Relaxed structures: amorphous As31S43Se26

A learned potential made each cell by melting and quenching, and DFT then relaxed it at 0 K.

A cell of the glass, with its volume free (As30S42Se25), relaxed in r2SCAN+rVV10:
97
Lattice="13.7484 0 0 0 13.7484 0 0 0 13.7484" pbc="T T T"
S 9.993 6.138 0.034
Se 1.351 6.592 0.195
As 8.042 0.666 0.345
Se 7.668 10.743 0.265
Se 6.142 6.065 0.612
As 10.711 11.999 0.762
As 12.698 4.265 0.937
S 4.042 8.898 0.861
As 5.263 2.765 1.073
Se 7.682 2.922 1.09
Se 13.14 12.291 1.051
S 0.031 2.327 1.444
S 4.614 12.132 1.591
Se 9.998 0.366 1.737
S 4.953 4.83 1.993
As 8.573 9.467 2.092
As 6.809 12.209 2.091
S 10.816 3.923 2.208
As 3.441 0.17 2.368
As 10.235 6.1 2.353
Se 0.748 9.275 2.443
S 10.525 10.595 2.526
As 2.743 7.806 2.578
S 1.461 3.061 2.741
S 5.005 1.649 3.039
Se 12.937 7.694 3.077
Se 13.454 13.396 3.08
S 8.256 5.579 3.445
S 7.08 10.454 3.542
S 4.461 8.161 3.948
S 1.93 6.177 4.063
Se 2.504 11.262 4.323
S 7.977 7.309 4.479
As 0.072 11.475 4.511
S 3.152 13.333 4.57
S 1.09 2.589 4.677
As 7.113 13.334 4.76
Se 5.097 4.704 5.056
S 11.275 1.303 5.187
As 12.021 8.577 5.186
S 9.152 12.541 5.291
Se 7.656 1.794 5.425
Se 13.418 4.158 5.436
As 3.656 6.611 5.442
S 11.217 6.525 5.71
As 9.539 0.691 6.492
As 9.109 6.968 6.462
Se 0.298 8.648 6.497
S 0.059 12.586 6.484
S 5.889 12.46 6.577
As 12.261 2.512 6.829
S 9.114 9.204 6.798
Se 3.794 1.403 7.143
S 5.875 4.578 7.095
Se 11.901 11.714 7.18
S 10.388 3.709 7.306
As 4.849 9.174 7.698
S 5.571 0.173 7.87
S 2.487 4.271 7.854
S 3.008 10.498 8.015
As 13.161 9.978 8.344
As 4.467 3.322 8.397
S 11.655 8.424 9.102
As 9.494 8.947 9.056
S 6.157 10.329 9.116
S 4.264 7.553 9.179
Se 7.84 3.045 9.433
Se 13.321 4.473 9.437
As 10.212 3.186 9.527
Se 0.358 0.085 9.64
Se 9.441 11.31 9.763
As 6.317 6.637 9.851
As 1.893 4.639 10.044
S 2.817 10.723 10.047
As 7.55 0.816 10.403
S 10.206 5.271 10.445
Se 11.918 13.644 10.55
As 4.267 13.551 10.849
S 2.615 2.612 10.889
S 11.34 11.533 10.901
S 5.186 5.047 11.005
As 4.926 9.946 10.971
As 12.247 5.371 11.409
S 5.717 1.511 11.524
As 1.076 1.164 11.714
Se 6.904 7.861 11.818
Se 5.78 12.042 11.904
S 13.49 9.275 12.025
Se 9.311 0.968 12.074
As 1.76 8.185 12.135
S 12.236 3.434 12.627
As 4.557 6.563 12.596
S 2.749 13.639 12.567
Se 10.222 8.22 13.073
S 2.709 5.05 13.193
S 2.68 9.858 13.515
S 12.246 9.029 13.644

A cell of the glass, with its volume free (As32S44Se27), relaxed in r2SCAN+rVV10:
103
Lattice="14.1222 0 0 0 14.1222 0 0 0 14.1222" pbc="T T T"
As 12.318 13.944 0.044
S 6.132 13.093 0.148
Se 11.305 7.48 0.196
S 3.165 6.889 0.296
S 0.951 1.22 0.475
S 2.857 12.375 0.739
As 11.076 10.68 1.037
As 3.045 2.131 1.074
Se 7.249 7.543 1.071
As 0.002 8.915 1.061
S 13.338 11.058 1.065
As 3.897 8.828 1.187
Se 10.829 2.987 1.298
As 13.118 3.752 1.625
As 4.286 5.346 1.566
S 7.362 9.672 1.731
S 2.362 4.165 1.795
Se 5.901 2.274 1.886
As 1.404 13.682 1.942
S 1.987 9.688 2.047
S 8.473 13.977 2.226
As 6.205 13.987 2.257
S 12.909 5.811 2.551
As 8.977 6.576 2.556
S 2.934 0.881 2.976
S 12.661 0.891 3.167
Se 7.71 4.688 3.394
S 13.633 2.663 3.577
Se 4.327 6.48 3.717
As 6.752 9.156 3.841
As 2.004 6.944 4.114
S 3.824 11.455 4.203
Se 11.645 5.685 4.364
Se 8.886 8.111 4.4
S 10.788 12.738 4.393
As 8.863 14.012 4.473
S 7.191 11.215 4.697
S 9.893 1.899 4.808
S 4.516 3.225 4.994
S 14.09 12.709 5.142
As 12.302 0.089 5.249
S 1.412 5.03 5.166
S 12.713 8.957 5.164
As 2.016 10.38 5.158
As 8.53 4.814 5.665
Se 5.339 11.612 5.837
As 3.898 1.305 6.021
S 8.428 2.574 6.113
As 12.93 6.891 6.082
Se 2.624 8.236 6.06
As 3.198 4.457 6.407
As 12.279 10.4 6.854
S 12.374 3.624 6.96
Se 6.571 5.232 7.001
S 10.039 9.99 6.952
Se 2.033 2.419 7.089
As 1.044 13.282 7.068
S 11.083 6.76 7.397
Se 2.303 11.234 7.406
S 5.413 1.416 7.746
S 5.701 8.259 7.696
Se 12.938 1.911 8.246
As 7.532 7.037 8.32
Se 7.902 12.459 8.3
Se 10.817 0.895 8.45
S 13.553 12.888 8.624
S 4.761 13.835 8.602
As 11.887 5.047 8.683
As 9.961 11.233 8.829
Se 13.004 9.24 8.883
Se 9.641 4.418 9.305
S 5.328 9.407 9.312
As 0.68 4.492 9.912
As 0.084 11.114 9.876
Se 3.047 0.224 10.036
Se 7.87 1.717 9.988
S 9.024 9.693 10.188
As 10.189 2.261 10.313
S 2.808 3.694 10.377
Se 6.793 6.433 10.543
As 6.953 12.335 10.48
S 0.836 6.62 10.703
As 4.827 7.784 10.881
Se 12.342 11.681 11.365
S 7.611 0.202 11.548
S 8.632 11.148 11.556
Se 3.35 12.686 11.6
Se 13.625 3.636 11.739
Se 13.012 13.885 11.826
S 5.682 2.534 12.425
S 2.831 3.763 12.431
S 5.685 9.128 12.534
S 4.772 4.364 12.742
S 11.982 6.09 12.777
As 0.201 6.202 12.827
Se 0.506 8.735 12.898
S 10.754 9.398 13.291
S 3.976 9.94 13.274
S 11.26 1.798 13.628
As 4.052 13.845 13.666
Se 7.82 4.806 13.864
As 7.376 2.558 14.001
S 10.49 12.598 14.092

A cell of the glass, with its volume free (As30S42Se25), relaxed in r2SCAN+rVV10:
97
Lattice="13.7581 0 0 0 13.7581 0 0 0 13.7581" pbc="T T T"
S 0.016 5.235 0.135
S 8.071 11.863 0.07
Se 12.833 0.631 0.265
Se 9.961 12.97 0.405
As 4.868 3.354 0.478
As 9.354 1.527 0.943
S 8.235 5.257 0.948
S 12.21 4.274 1.018
As 10.016 6.77 1.41
S 4.422 1.333 1.477
S 8.87 8.779 1.509
As 12.984 12.41 1.634
S 3.638 4.704 1.848
S 5.088 7.567 1.884
S 0.765 8.79 2.236
As 5.736 9.652 2.357
Se 3.533 10.629 2.4
S 7.809 1.491 2.626
S 1.097 12.934 2.811
S 11.808 0.688 3.075
Se 0.932 2.785 3.168
Se 12.889 7.645 3.193
As 12.599 3.963 3.272
S 5.09 4.493 3.28
As 6.419 6.414 3.334
S 10.159 6.234 3.507
S 8.43 11.455 3.491
S 11.462 10.293 3.61
As 9.281 9.291 3.655
As 2.448 8.962 3.773
Se 0.346 5.716 3.88
As 13.744 0.682 4.116
As 9.069 2.769 4.091
As 10.361 12.094 4.493
S 6.352 9.259 4.614
Se 3.811 0.478 5.158
S 7.692 4.222 5.157
S 5.561 7.48 5.213
S 1.273 10.195 5.247
Se 8.787 0.856 5.543
S 4.113 12.157 5.816
As 6.32 12.343 6.444
S 2.203 1.221 6.451
As 6.298 2.908 6.451
Se 12.085 9.076 6.527
S 9.607 11.37 6.523
S 4.647 4.442 6.74
Se 10.898 5.913 6.765
Se 2.579 7.147 6.863
S 11.442 2.433 7.049
Se 13.019 12.617 6.997
As 2.506 9.56 7.055
S 9.638 1.482 7.5
Se 0.445 6.388 7.487
Se 8.931 6.816 7.722
Se 6.528 10.35 7.805
As 11.417 10.999 7.812
S 11.441 4.186 8.059
S 6.184 13.709 8.238
S 1.052 3.116 8.431
As 13.096 8.246 8.548
As 2.907 1.73 8.567
Se 7.148 3.438 8.664
S 1.042 9.686 8.754
As 5.074 4.605 8.986
As 13.363 0.139 9.078
S 9.688 8.38 9.057
Se 5.926 6.846 9.336
Se 1.962 13.542 9.622
As 6.404 11.881 9.68
S 4.102 9.727 10.089
S 0.527 3.877 10.24
As 3.774 7.472 10.234
Se 8.702 12.591 10.184
S 12.662 12.382 10.638
Se 10.771 2.241 10.734
S 8.221 4.905 11.284
As 9.514 7.746 11.283
S 7.057 9.611 11.396
Se 13.006 2.494 11.453
Se 11.502 6.284 11.485
Se 0.823 7.71 11.722
As 2.821 10.543 11.765
Se 10.718 9.777 11.933
As 8.61 10.939 11.866
Se 4.742 13.476 11.973
As 0.303 13.013 12.347
S 4.281 7.241 12.417
As 9.656 3.568 12.45
S 3.292 2.937 12.613
S 8.044 2.009 12.951
S 7.314 5.831 13.011
S 4.441 11.564 13.024
As 2.587 8.46 13.216
As 12.807 7.233 13.286
As 3.127 0.833 13.446
S 0.187 11.184 13.628

A cell of the glass, with its volume free (As32S44Se27), relaxed in r2SCAN+rVV10:
103
Lattice="14.2231 0 0 0 14.2231 0 0 0 14.2231" pbc="T T T"
Se 4.279 9.631 0.049
S 8.054 9.787 0.151
S 4.316 6.114 0.34
S 5.13 11.688 0.257
S 0.801 12.312 0.253
As 2.076 5.577 0.426
Se 6.139 2.218 0.583
As 11.649 0.785 0.735
Se 8.215 13.37 0.842
As 3.801 2.627 1.04
Se 9.027 11.266 1.467
S 10.344 6.712 1.62
As 0.304 2.891 1.692
Se 3.118 0.449 1.929
S 12.993 4.546 1.943
Se 11.192 8.74 1.919
S 4.812 7.048 2.088
S 3.864 8.898 2.12
Se 13.496 8.435 2.245
S 7.903 4.838 3.074
Se 4.279 3.604 3.196
S 3.093 11.765 3.332
S 13.588 1.728 3.4
As 9.027 6.779 3.426
As 1.799 6.406 3.647
S 6.462 12.763 3.588
Se 12.832 12.287 3.688
S 10.442 2.525 3.775
Se 10.615 13.08 3.849
As 12.433 3.616 3.997
Se 2.166 4.043 4.136
As 5.281 0.276 4.514
As 4.968 11.392 4.613
Se 1.77 10.695 4.713
As 9.023 3.942 4.856
S 10.436 5.781 4.965
Se 14.163 6.492 5.177
S 3.146 7.38 5.199
Se 7.263 1.409 5.408
S 1.392 14.109 5.472
As 13.376 13.705 5.632
S 6.706 6.732 5.906
S 4.619 13.059 6.165
Se 10.326 13.136 6.166
S 7.958 8.27 6.34
S 4.157 2.391 6.404
As 1.738 12.24 6.677
As 1.706 6.715 6.837
Se 11.607 8.048 6.783
Se 9.563 11.03 6.96
S 13.726 12.024 7.102
As 6.248 2.677 7.23
S 13.013 2.795 7.277
Se 5.098 6.722 7.486
As 9.534 7.033 7.526
As 10.803 3.162 7.567
S 1.233 8.757 7.727
As 7.59 12.155 7.792
S 5.981 10.478 8.062
As 2.845 2.834 8.229
As 13.427 4.719 8.512
S 6.459 0.877 8.59
Se 2.687 0.487 8.901
S 10.148 1.392 8.902
As 11.804 9.046 8.98
S 11.23 4.757 9.11
S 9.733 8.332 9.442
Se 6.248 6.415 9.461
S 13.175 0.145 9.576
S 4.442 3.538 9.658
As 4.733 11.372 9.706
S 8.357 11.994 9.904
As 0.898 8.355 9.951
S 13.043 7.377 10.075
S 0.18 3.585 10.245
S 2.14 6.477 10.173
As 5.441 1.602 10.464
As 6.602 8.642 10.454
Se 11.528 1.387 10.563
Se 0.665 11.65 10.697
S 4.481 9.383 10.797
Se 6.52 12.594 10.962
Se 2.195 0.721 11.175
Se 7.443 2.702 11.315
As 0.681 5.374 11.541
As 14.209 13.811 11.457
As 8.541 6.263 11.996
S 6.709 7.478 12.422
S 9.252 9.562 12.689
S 2.202 4.242 12.777
S 10.182 7.786 12.803
As 1.202 10.695 12.898
As 9.458 13.869 12.999
As 6.323 3.935 13.07
S 13.333 9.787 13.068
S 4.069 12.743 13.117
S 11.531 13.177 13.613
Se 9.891 1.922 13.66
S 1.571 7.604 13.746
S 8.163 5.007 13.876
Se 13.632 1.719 13.974
As 2.284 13.966 13.994
As 13.556 7.809 14.115

A cell of the glass, with its volume free (As30S42Se25), relaxed in r2SCAN+rVV10:
97
Lattice="13.9001 0 0 0 13.9001 0 0 0 13.9001" pbc="T T T"
S 12.961 6.216 0.721
As 7.912 9.266 0.738
As 13.632 1.271 0.923
S 8.464 11.43 1.214
As 4.524 4.383 1.439
S 4.682 2.102 1.626
Se 2.32 7.367 1.626
S 11.531 1.341 1.823
As 10.848 4.164 1.968
S 9.934 6.252 2.044
Se 5.076 10.398 2.021
Se 5.358 12.773 2.09
S 0.828 2.834 2.198
As 12.856 9.288 2.167
As 0.463 6.124 2.531
S 8.893 3.206 2.63
Se 0.474 11.072 2.635
Se 11.134 13.162 2.738
As 7.997 5.297 2.756
Se 5.488 7.562 3.241
S 3.553 13.326 3.202
Se 10.951 10.174 3.446
S 5.058 4.538 3.636
S 13.345 7.737 3.756
As 4.415 2.285 3.871
As 3.226 7.152 3.906
S 11.962 4.385 3.98
As 13.445 2.664 4.098
S 9.569 13.687 4.178
As 5.158 9.771 4.326
S 6.362 1.292 4.467
S 3.006 9.248 4.731
As 13.518 12.094 4.677
S 8.132 5.586 5.039
S 4.083 12.484 5.052
S 12.023 10.51 5.317
S 0.751 4.07 5.463
As 9.774 7.038 5.474
As 10.76 1.136 5.591
As 2.167 13.275 6.12
S 9.107 2.504 6.277
Se 8.041 8.483 6.434
S 0.994 11.355 6.362
S 7.516 11.912 6.406
S 5.86 1.155 6.466
Se 4.43 6.733 7.001
Se 1.432 2.798 7.141
S 4.951 4.57 7.263
Se 10.602 5.804 7.409
S 2.267 6.674 7.383
As 9.034 10.491 7.36
S 11.075 13.788 7.469
As 7.869 1.185 7.607
Se 13.251 0.104 7.729
S 4.64 10.583 7.711
As 7.157 4.638 8.044
S 2.917 13.554 8.214
As 6.277 12.081 8.297
S 13.604 2.238 8.372
As 2.861 11.342 8.894
S 7.168 2.672 9.154
As 9.923 7.255 9.182
S 13.806 5.613 9.325
S 11.791 8.573 9.377
Se 7.855 10.681 9.473
As 2.022 6.394 9.625
S 6.847 7.49 9.967
Se 1.329 8.709 10.148
S 7.226 5.493 10.172
Se 3.893 3.214 10.378
Se 11.382 11.767 10.378
Se 9.861 1.138 10.648
Se 4.781 7.729 10.663
As 12.749 7.042 10.784
Se 10.684 5.745 10.893
S 11.702 0.002 10.987
Se 4.063 11.66 10.972
As 1.652 2.943 11.306
Se 0.664 12.179 11.6
S 5.868 0.537 11.766
As 12.718 10.715 12.124
Se 1.896 8.766 12.449
As 4.466 2.208 12.485
S 2.386 1.223 12.593
Se 8.952 1.836 12.705
As 2.509 11.123 12.714
S 1.811 4.748 12.825
As 13.488 4.942 12.852
S 6.408 9.647 12.932
Se 12.765 2.628 12.987
As 5.182 7.759 13.077
S 7.309 0.427 13.194
As 9.672 11.374 13.159
S 7.09 6.534 13.313
S 9.78 9.1 13.288
Se 6.549 4.462 13.846
S 11.813 11.831 13.882

A cell of the glass, with its volume free (As32S44Se27), relaxed in r2SCAN+rVV10:
103
Lattice="14.2406 0 0 0 14.2406 0 0 0 14.2406" pbc="T T T"
As 0.339 6.209 0.014
As 2.509 1.698 0.218
S 11.094 11.52 0.22
S 4.531 2.515 0.734
Se 7.295 10.388 0.742
As 7.585 8.024 0.972
S 5.068 13.303 0.954
Se 13.119 0.114 1.062
As 3.637 11.52 1.286
S 1.052 3.05 1.451
S 1.345 7.136 1.794
As 7.797 1.586 2.008
Se 9.039 3.65 2.012
Se 5.469 7.407 1.997
S 13.886 10.945 2.125
As 12.135 12.409 2.066
As 8.733 11.023 2.602
S 9.52 0.224 2.702
As 11.25 2.992 2.784
Se 1.763 13.6 2.774
As 2.388 5.439 2.925
S 11.865 5.128 3.091
As 10.521 8.281 3.069
S 6.404 5.857 3.285
As 0.802 2.402 3.645
S 7.18 12.175 3.741
S 8.591 9.164 3.884
Se 6.48 1.773 4.02
As 0.503 11.885 3.978
S 2.354 10.554 4.228
S 0.762 4.589 4.267
Se 3.074 2.167 4.445
As 10.225 6.072 4.356
S 12.018 9.289 4.39
S 3.031 6.903 4.527
Se 3.144 14.039 4.641
As 8.587 13.714 4.654
Se 10.913 2.091 5.049
S 10.575 12.549 4.993
As 7.637 3.395 5.423
As 6.013 6.64 5.387
Se 1.137 7.635 5.503
S 2.01 9.613 5.992
S 11.549 6.522 6.134
Se 5.65 4.445 6.304
As 12.347 3.467 6.436
S 8.051 7.112 6.408
As 11.095 8.738 6.377
Se 14.136 1.863 6.817
S 6.041 9.921 6.841
S 10.507 12.013 6.948
S 5.094 0.416 7.227
As 2.506 4.693 7.239
S 6.914 11.708 7.222
S 7.937 2.11 7.323
S 13.11 9.219 7.352
Se 3.478 11.725 7.905
Se 7.079 8.3 7.994
S 0.42 5.184 8.091
S 11.041 13.651 8.103
S 6.109 1.921 8.193
As 2.031 13.687 8.209
S 11.114 3.009 8.283
Se 3.858 6.383 8.329
As 5.437 12.87 8.628
S 2.719 3.006 8.795
As 0.477 3.023 8.918
S 0.197 12.532 8.912
S 13.032 8.243 9.127
As 8.987 13.788 9.077
As 2.141 7.641 9.431
As 11.576 4.817 9.591
Se 9.465 11.747 10.315
S 2.467 0.125 10.364
S 9.469 5.236 10.385
Se 3.945 8.736 10.582
S 9.512 1.059 10.682
Se 12.538 9.742 10.687
S 1.347 6.093 11.019
S 2.949 10.63 11.097
Se 7.311 11.298 11.134
As 0.79 13.003 11.067
S 12.098 3.736 11.52
Se 13.694 0.723 11.595
Se 10.529 8.925 11.616
Se 7.533 0.863 11.686
Se 5.279 4.584 11.939
As 9.967 4.154 12.317
As 11.834 7.019 12.369
S 2.292 3.17 12.736
S 2.122 6.688 12.832
Se 7.175 7.711 12.854
S 12.357 11.989 12.937
As 7.543 12.968 12.87
Se 5.19 13.428 13.013
Se 7.179 5.343 13.061
As 11.992 14.205 13.11
As 2.223 9.996 13.169
S 10.449 5.882 13.739
As 3.814 4.449 13.862
S 2.061 12.116 14.02
Se 13.121 8.119 14.083
S 4.261 9.775 14.167
